Relaxed structures from a DFT study of randomly placed interstitial O atoms in WSi2 (I4/mmm); 5.8 per 100 lattice sites

They can include metastable forms, forms that only their symmetry keeps from distorting, and reference structures, such as a clean host or a free molecule. Many lattices were held, and may come from another functional. Learned potentials proposed many of the starting structures, and made any amorphous part.

A periodic cell (11 O, 126 Si and 63 W atoms), relaxed in PBEsol with the lattice free:
200
Lattice="-11.3422 4.8614 3.9799 6.5069 9.7631 7.9837 1.6232 8.065 -11.8848" pbc="T T T"
Si 0.04 9.648 -10.539
Si -4.873 11.217 -9.261
Si 1.656 8.08 -9.246
Si -1.638 11.124 -9.242
Si 1.613 11.309 -9.202
W -3.236 9.417 -8.068
W 0.064 6.378 -7.964
W -0.011 9.747 -7.896
W 3.248 9.778 -7.906
W -9.471 12.932 -7.8
Si -1.426 7.92 -6.778
Si 1.658 8.193 -6.723
O -3.238 10.946 -6.706
Si -8.063 11.308 -6.586
Si 1.611 11.393 -6.6
Si -4.943 14.566 -6.456
Si -1.523 14.614 -6.457
Si -4.978 11.49 -6.434
Si -1.537 11.683 -6.448
Si -3.063 9.011 -5.573
Si -0.003 6.295 -5.414
Si 0.067 9.681 -5.353
Si -6.629 9.631 -5.298
Si 6.49 16.072 -5.33
Si 3.222 9.769 -5.23
Si -6.539 13.012 -5.181
Si 0.104 13.043 -5.197
Si 3.249 12.978 -5.224
Si -3.264 12.954 -5.05
O 1.665 6.484 -4.772
O -4.287 9.743 -4.787
O -1.711 9.837 -4.763
W -1.271 7.876 -4.064
W -5.149 7.978 -4.064
W -1.612 4.825 -3.986
W 1.626 11.371 -3.959
W -8.128 11.322 -3.937
W 4.854 11.37 -3.921
W -4.99 11.488 -3.869
W 1.667 14.612 -3.926
W 4.9 14.596 -3.944
W -4.891 14.668 -3.917
W -1.591 14.666 -3.936
W 4.716 17.773 -3.87
W 1.611 8.335 -3.814
W -1.486 11.647 -3.782
O -3.198 8.054 -3.215
O -3.19 10.668 -3.082
Si -9.725 9.547 -2.749
Si -6.514 9.707 -2.663
Si 0.014 3.185 -2.636
Si -3.174 6.35 -2.579
Si 0.083 6.423 -2.559
Si 3.251 9.772 -2.58
Si 3.264 12.975 -2.628
Si -6.539 13.055 -2.603
Si -3.247 13.097 -2.56
Si 0.105 13.051 -2.56
Si -6.502 16.245 -2.587
Si -3.242 16.225 -2.591
Si 0.013 16.195 -2.612
Si 3.259 16.181 -2.621
Si 6.536 16.198 -2.59
Si 0.013 9.816 -2.517
Si -3.407 9.395 -2.071
Si -8.161 8.047 -1.355
Si -5.223 8.051 -1.369
Si -8.012 11.351 -1.411
Si -1.561 4.809 -1.336
Si 1.609 4.822 -1.254
Si -4.885 4.854 -1.348
Si -5.021 11.429 -1.293
Si 1.67 11.371 -1.259
Si 4.858 11.356 -1.266
Si -4.922 14.641 -1.265
Si -1.615 14.59 -1.293
Si 1.679 14.609 -1.29
Si 4.893 14.576 -1.294
Si 1.606 17.769 -1.309
Si 4.909 17.761 -1.34
Si -1.391 8.216 -1.202
Si 1.645 8.159 -1.242
Si -1.494 11.485 -1.235
Si -4.852 17.844 -1.25
Si -1.608 17.823 -1.247
Si -1.558 21.047 -1.242
W -3.224 3.022 -0.11
W -3.26 6.839 -0.119
W -6.79 9.695 -0.079
W -0.042 3.205 0.026
W -6.482 6.442 0.034
W 6.476 12.945 0.013
W -3.514 13.012 -0.025
W 0.236 13.012 -0.015
W 3.291 16.149 -0.004
W -0.02 16.157 0.035
W -3.218 19.476 0.04
W -0.021 6.456 0.076
W 3.201 6.507 0.079
W -9.743 9.498 0.148
W 0.133 9.769 0.138
W 3.287 9.756 0.072
W -6.58 12.939 0.08
W 3.287 12.973 0.054
W -3.241 16.196 0.054
W 0.038 19.455 0.082
W -2.897 9.955 0.161
O -3.218 4.946 0.753
O -4.899 9.747 0.753
O -1.64 13.037 0.877
Si -8.079 4.835 1.316
Si -4.951 4.828 1.344
Si 1.61 4.869 1.348
Si 4.89 14.536 1.309
Si 1.676 14.614 1.349
Si 1.538 17.716 1.26
Si -4.851 17.83 1.343
Si -1.631 17.794 1.329
Si -1.519 4.882 1.405
Si -8.106 8.052 1.373
Si -4.879 8.071 1.406
Si 1.643 8.125 1.368
Si -1.563 8.156 1.394
Si -8.158 11.368 1.422
Si 1.702 11.368 1.386
Si 4.876 11.357 1.359
Si -4.915 14.602 1.367
Si -1.661 14.72 1.447
Si -1.428 11.345 1.516
Si -4.817 11.44 1.473
Si 3.304 16.155 2.61
Si -9.683 6.478 2.696
Si -6.449 6.483 2.659
Si 0.007 6.547 2.711
Si 3.238 6.519 2.706
Si -3.25 6.639 2.705
Si 0.088 9.747 2.745
Si 3.273 9.741 2.703
Si -6.638 9.757 2.737
Si 6.504 12.938 2.701
Si -6.539 12.976 2.74
Si 3.297 12.983 2.71
Si -3.299 16.203 2.711
Si -0.015 16.151 2.67
Si -3.198 19.423 2.681
Si -3.131 9.814 2.773
Si -3.332 12.999 2.82
Si 0.161 13.013 2.784
W -4.835 4.662 3.739
W -4.875 8.368 3.877
W -8.024 4.882 3.988
W -1.644 4.946 3.958
W 1.607 4.902 3.991
W 1.622 8.116 4.001
W 4.877 8.14 4.039
W 4.91 11.332 4.033
W -1.551 11.411 4.028
W 1.658 11.381 4.015
W -4.883 14.61 4.043
W -1.621 14.566 3.989
W 1.682 14.673 4.017
W -1.672 17.749 3.984
W -8.079 8.092 4.051
W -1.62 8.143 4.055
W -4.895 11.383 4.054
O -4.849 6.494 4.781
Si 3.159 9.733 5.245
Si -9.691 6.52 5.332
Si 0.006 6.529 5.306
Si 3.208 6.505 5.299
Si -6.511 9.777 5.35
Si -3.226 9.791 5.345
Si 0.014 9.754 5.322
Si -6.488 12.982 5.349
Si -3.239 12.979 5.346
Si 0.034 12.999 5.334
Si 3.246 13.002 5.3
Si -3.248 16.179 5.318
Si -0.056 16.163 5.326
Si 4.882 11.442 6.541
Si 1.618 8.126 6.642
Si 1.631 11.362 6.628
Si -8.102 8.2 6.687
Si -1.604 8.188 6.679
Si -4.863 8.271 6.745
Si -4.857 11.388 6.691
Si -1.588 11.373 6.669
Si -4.842 14.597 6.677
Si -1.597 14.589 6.678
O 4.947 9.729 7.135
W -0.018 9.737 7.945
W -6.493 9.797 8.006
W -3.221 9.791 7.998
W -3.184 12.975 7.974
W 0.035 12.984 7.966
W -3.189 16.209 7.966
Si 1.618 11.297 9.235
Si -4.698 14.601 9.221
Si -4.805 11.382 9.284
Si -1.589 11.364 9.277

A periodic cell (11 O, 126 Si and 63 W atoms), relaxed in PBEsol with the lattice free:
200
Lattice="-11.3367 4.882 3.987 6.4495 9.7016 7.968 -1.633 8.1103 -11.9671" pbc="T T T"
Si -3.244 9.731 -10.633
Si -1.598 8.094 -9.349
W -2.997 9.709 -8.065
W -6.696 9.773 -8.095
W 0.015 9.731 -8.034
W -3.257 12.887 -7.977
O -4.839 9.775 -7.118
Si -1.502 11.354 -6.753
Si -1.511 8.055 -6.732
Si -11.32 11.363 -6.71
Si -8.219 11.393 -6.716
Si -5.066 11.51 -6.68
Si -4.85 8.027 -6.582
Si -6.609 12.925 -5.452
Si 0.01 9.736 -5.352
Si -9.736 9.751 -5.387
Si -9.805 13.017 -5.378
Si -3.24 13.027 -5.416
Si -3.14 6.523 -5.333
Si 0.034 6.491 -5.326
Si -2.989 9.571 -5.35
Si -6.7 9.769 -5.302
Si 0 12.963 -5.33
Si -3.25 16.09 -5.326
Si 3.197 16.191 -5.273
Si -0.035 16.055 -5.218
O -3.371 11.28 -4.856
O -6.46 14.587 -4.849
W -8.138 7.936 -4.126
W -8.205 11.611 -4.14
W -4.894 17.524 -4.09
W -1.536 8.059 -3.976
W -4.826 8.227 -3.971
W -11.345 11.298 -4.028
W 1.578 11.364 -4
W -1.63 14.5 -4.013
W 1.6 14.576 -3.998
W -8.065 17.826 -4.006
W -1.69 17.785 -3.981
W 1.562 17.802 -4.008
W 4.8 17.807 -3.987
W -1.646 4.857 -3.93
W -1.469 11.328 -3.918
W -5.233 11.377 -3.893
W -4.651 14.487 -3.856
W -8.309 14.622 -3.904
O -8.258 9.778 -3.158
Si -3.203 6.487 -2.68
Si -3.102 9.719 -2.685
Si -9.768 13.012 -2.659
Si 0.002 12.953 -2.657
Si 3.101 12.951 -2.746
Si -3.235 16.139 -2.651
Si -0.039 16.199 -2.685
Si 3.165 16.21 -2.697
Si -9.743 16.255 -2.68
Si -0.046 3.227 -2.64
Si -0.129 6.434 -2.556
Si -6.471 6.553 -2.639
Si -6.568 9.709 -2.604
Si 0.007 9.735 -2.63
Si -3.193 12.878 -2.618
Si -6.589 13.04 -2.609
Si -6.519 16.155 -2.631
Si -3.187 19.444 -2.616
Si -6.646 19.454 -2.591
Si -9.9 9.67 -2.522
Si -4.796 8.029 -1.376
Si -4.935 11.534 -1.412
Si -1.666 17.788 -1.36
Si 1.588 17.874 -1.369
Si -1.656 4.86 -1.263
Si -11.388 8.046 -1.293
Si -1.579 8.12 -1.3
Si -1.586 11.346 -1.315
Si 1.607 11.342 -1.318
Si -8.169 11.517 -1.258
Si -4.853 14.543 -1.315
Si -1.626 14.54 -1.33
Si -8.158 14.631 -1.328
Si 1.584 14.613 -1.344
Si -4.886 17.679 -1.279
Si -8.121 17.779 -1.314
Si -4.87 5.023 -1.187
Si -8.135 7.991 -1.225
Si 1.639 8.214 -1.227
O -4.949 9.812 -0.846
W -9.774 9.534 -0.09
W -9.753 13.193 -0.076
W -0.005 16.276 -0.061
W -3.315 19.457 -0.092
W -0.028 3.227 0.021
W -3.26 3.276 0.01
W -3.227 6.531 0.028
W 0.003 6.451 -0.031
W -6.455 6.568 0.05
W 0.027 9.703 -0.007
W 3.286 9.776 -0.014
W -3.25 12.903 0.035
W -0.039 12.994 -0.015
W -6.509 16.196 0.041
W -3.241 16.164 -0.042
W 3.24 16.227 -0.038
W -6.514 19.426 -0.017
W -9.769 6.492 0.083
W -6.776 9.75 0.115
W -3.069 9.684 0.056
W -6.522 12.964 0.054
W 3.013 12.992 0.077
O -9.761 11.354 0.863
Si -1.603 14.678 1.192
Si -4.767 17.805 1.217
Si -8.122 4.915 1.33
Si -4.874 4.893 1.332
Si -1.62 4.852 1.322
Si 1.629 4.856 1.307
Si -1.59 8.084 1.333
Si 1.625 8.053 1.299
Si -1.575 11.226 1.267
Si 1.592 11.335 1.306
Si 4.832 14.546 1.342
Si -8.144 14.616 1.32
Si -4.85 14.578 1.263
Si 1.605 14.69 1.269
Si -1.68 17.818 1.269
Si -8.151 8.104 1.386
Si -4.867 8.164 1.362
Si -4.894 11.288 1.359
Si -8.035 11.38 1.472
Si 0.065 13.074 2.533
Si -6.514 19.568 2.541
Si -3.242 3.215 2.62
Si 0.03 3.235 2.628
Si -6.509 3.32 2.638
Si 0.003 6.437 2.617
Si 0.025 9.692 2.611
Si 3.2 9.726 2.613
Si -3.396 12.965 2.57
Si 3.151 13.001 2.616
Si -6.462 16.096 2.568
Si -3.263 16.141 2.605
Si -0.076 16.243 2.575
Si -9.76 6.502 2.686
Si -6.504 6.525 2.659
Si -3.234 6.493 2.651
Si -6.495 9.708 2.698
Si -3.211 9.707 2.674
Si -6.468 13.014 2.695
Si -9.752 9.626 2.768
O -1.694 12.935 3.131
O -6.497 17.841 3.124
W 1.641 7.872 3.823
W 1.546 11.414 3.834
W 1.577 14.884 3.808
W -8.14 4.909 3.952
W -4.894 4.911 3.958
W 1.65 4.857 3.961
W -1.536 8.049 3.958
W -8.121 8.117 3.998
W -4.872 8.092 4
W 4.757 11.311 4.03
W -8.098 11.367 3.971
W -4.83 11.361 3.982
W -4.857 14.608 3.954
W -1.576 11.108 4.1
W -1.585 14.762 4.107
W -4.673 17.783 4.069
O 1.618 9.642 4.845
O 1.605 13.17 4.901
Si -6.607 6.511 5.208
Si -3.144 6.48 5.15
Si -9.733 6.514 5.286
Si 0.044 6.45 5.266
Si 3.253 6.463 5.293
Si -6.499 9.74 5.273
Si -3.213 9.664 5.305
Si -6.464 12.981 5.29
Si -3.231 12.996 5.344
Si -6.527 16.256 5.341
Si 3.332 9.717 5.423
Si -0.184 12.896 5.433
Si 3.308 12.893 5.428
Si -3.268 16.196 5.359
Si -0.108 9.682 5.466
Si -4.897 8.172 6.519
Si -8.104 8.134 6.637
Si -8.04 11.332 6.619
Si -4.829 11.326 6.604
Si -4.913 14.607 6.647
Si -1.724 11.295 6.666
Si 4.842 11.323 6.721
Si -1.641 14.651 6.676
Si 1.551 11.351 6.82
W -3.289 13.152 7.885
W -6.496 12.972 8.002
W -0.087 12.989 7.99
O -3.299 11.282 8.789
Si 1.539 11.339 9.293
Si -4.93 14.596 9.304
Si -3.291 13.073 10.681

A periodic cell (11 O, 126 Si and 63 W atoms), relaxed in PBEsol with the lattice free:
200
Lattice="-4.939 -4.7983 11.9445 -9.8563 9.6093 0.0143 -6.5509 -9.6008 -7.9505" pbc="T T T"
W -16.392 0.023 -7.915
Si -8.18 -8.081 -6.591
Si -11.472 -4.862 -6.6
Si -14.709 -1.577 -6.628
Si -13.084 -3.241 -5.303
Si -16.335 -0.028 -5.291
Si -13.026 0.002 -5.339
Si -9.899 -6.404 -5.246
Si -6.387 -6.415 -5.187
Si -9.882 -3.242 -5.236
W -11.228 1.597 -4.17
W -14.462 -1.586 -4.086
W -8.173 -7.988 -4.012
W -11.508 -4.852 -3.971
W -8.18 -4.814 -3.963
W -8.18 -1.647 -3.958
W -11.304 -8.01 -3.936
W -14.782 -4.781 -3.942
W -4.856 -4.816 -3.918
W -11.446 -1.609 -3.937
W -14.911 1.539 -3.93
O -16.218 -1.635 -3.057
O -12.988 1.587 -3.127
Si -9.814 -9.477 -2.682
Si -9.821 -6.412 -2.657
Si -9.831 -3.224 -2.66
Si -9.843 -0.02 -2.657
Si -6.61 0.02 -2.671
Si -9.869 3.231 -2.661
Si -13.159 -6.434 -2.589
Si -6.56 -6.395 -2.635
Si -16.466 -3.347 -2.554
Si -13.099 -3.242 -2.64
Si -6.559 -3.22 -2.642
Si -3.262 -3.179 -2.644
Si -16.515 0.112 -2.55
Si -13.151 -0.123 -2.522
Si -13.133 3.315 -2.54
Si -18.082 -1.575 -1.352
Si -4.853 1.515 -1.396
Si -11.477 -8.012 -1.33
Si -8.216 -7.945 -1.279
Si -14.735 -4.797 -1.312
Si -11.466 -4.831 -1.327
Si -8.22 -4.797 -1.313
Si -4.936 -4.776 -1.291
Si -11.431 -1.624 -1.32
Si -8.216 -1.599 -1.315
Si -4.945 -1.583 -1.338
Si -1.626 -1.579 -1.306
Si -8.23 1.61 -1.33
Si -11.459 4.839 -1.299
Si -8.24 4.826 -1.32
Si -14.662 -1.652 -1.214
Si -14.853 1.597 -1.214
Si -11.36 1.607 -1.222
O -9.926 -11.211 -0.822
W -16.655 -3.191 -0.09
W -12.912 -3.223 -0.059
W -12.884 -9.602 -0.003
W -9.853 -6.383 -0.015
W -6.578 -6.365 0.04
W -9.852 -3.199 -0.001
W -6.601 -3.215 0.005
W -3.259 -3.19 -0.014
W -16.429 -0.017 0.023
W -13.101 0.007 0.02
W -9.861 -0.021 0.002
W -3.26 -0.011 -0.009
W -6.603 0.067 -0.025
W -13.103 3.192 -0.022
W -9.878 3.246 0
W -9.842 6.435 0.001
W -6.596 6.384 0.01
W -9.78 -9.382 0.126
W -16.403 -6.401 0.06
W -13.145 -6.428 0.059
W -6.873 3.208 0.173
O -14.797 -3.194 0.822
Si -4.986 -1.574 1.114
Si -4.829 -4.794 1.239
Si -4.869 1.65 1.247
Si -8.186 -7.945 1.349
Si -11.482 -4.842 1.333
Si -8.345 -4.784 1.253
Si -11.487 -1.584 1.335
Si -8.307 -1.6 1.298
Si -1.545 -1.582 1.271
Si -14.739 1.613 1.31
Si -11.485 1.622 1.327
Si -8.406 1.6 1.301
Si -11.448 4.819 1.293
Si -11.333 -11.222 1.379
Si -11.438 -7.973 1.366
Si -14.734 -7.916 1.425
Si -14.754 -4.944 1.432
Si -18.03 -4.847 1.367
Si -18.088 -1.572 1.376
Si -14.78 -1.452 1.434
Si -8.29 4.862 1.362
Si -3.204 -3.285 2.529
Si -6.575 -3.083 2.544
Si -6.582 -0.107 2.534
Si -6.528 -6.484 2.579
Si -3.254 0.094 2.572
Si -6.657 3.32 2.618
Si -9.816 6.456 2.644
Si -12.901 -9.649 2.702
Si -9.752 -9.541 2.673
Si -13.045 -6.464 2.708
Si -16.474 -6.448 2.69
Si -9.835 -6.396 2.703
Si -19.619 -3.249 2.689
Si -16.557 -3.185 2.689
Si -12.992 -3.207 2.678
Si -9.884 -3.182 2.687
Si -9.897 -0.003 2.684
Si -16.455 0.07 2.688
Si -13.102 0.067 2.671
Si -13.117 3.214 2.653
Si -9.884 3.245 2.692
O -3.568 -1.604 3.07
O -6.665 -4.787 3.168
O -6.648 1.59 3.17
W -11.128 -11.194 3.914
W -14.746 -5.091 3.896
W -8.283 -1.586 3.929
W -14.764 -1.347 3.877
W -14.774 -8.163 3.996
W -8.184 -7.927 4.002
W -17.996 -4.822 4.017
W -11.513 -4.815 4.027
W -4.741 -4.772 3.953
W -11.549 -1.586 4.03
W -1.696 -1.56 3.995
W -11.535 1.643 3.967
W -14.82 1.704 3.996
W -11.463 4.853 3.951
W -11.446 -8.017 4.064
W -17.988 -1.57 4.059
W -5.298 -1.605 4.115
W -8.475 1.604 4.107
W -8.469 -4.777 4.151
O -14.718 -3.215 4.706
O -12.91 -11.138 4.886
Si -16.397 -6.471 5.302
Si -13.096 -6.457 5.338
Si -3.294 -3.298 5.254
Si -9.933 0.01 5.341
Si -16.429 0.068 5.32
Si -13.156 0.066 5.291
Si -13.157 3.24 5.288
Si -9.894 3.227 5.34
Si -9.791 -9.584 5.352
Si -9.871 -6.413 5.381
Si -6.61 -6.343 5.366
Si -19.637 -3.223 5.375
Si -16.461 -3.187 5.358
Si -13.022 -3.229 5.387
Si -9.925 -3.164 5.363
Si -6.698 -3.235 5.37
Si -6.683 0.054 5.378
Si -13.131 -9.46 5.451
Si -5.127 -1.601 6.538
Si -4.955 -4.776 6.629
Si -18.003 -1.582 6.649
Si -8.292 -1.573 6.626
Si -11.588 -1.545 6.643
Si -11.564 1.639 6.637
Si -8.287 1.605 6.645
Si -11.443 -8.021 6.715
Si -8.203 -7.976 6.69
Si -14.759 -4.97 6.672
Si -11.506 -4.841 6.709
Si -8.278 -4.772 6.706
Si -14.792 -1.428 6.663
Si -14.804 1.667 6.654
Si -11.559 4.771 6.651
W -13.183 -3.222 7.929
W -10.134 0.018 7.918
W -13.172 3.212 7.949
W -9.87 -6.405 8.02
W -6.583 -6.382 7.99
W -6.558 -3.201 7.976
W -9.881 -3.145 8.018
W -16.451 0.017 8.01
W -13.225 0.07 7.968
W -13.139 6.184 8.104
O -8.241 -0.021 8.776
Si -11.691 -1.594 9.167
Si -8.192 -4.802 9.274
Si -4.936 -4.825 9.311
Si -14.815 1.64 9.289
Si -11.602 1.654 9.255
Si -8.034 -1.744 9.351
Si -6.435 -3.179 10.633
Si -10.05 0.175 10.575
Si -13.152 3.205 10.663
O -10.103 -1.539 11.024
W -8.179 -1.648 11.867
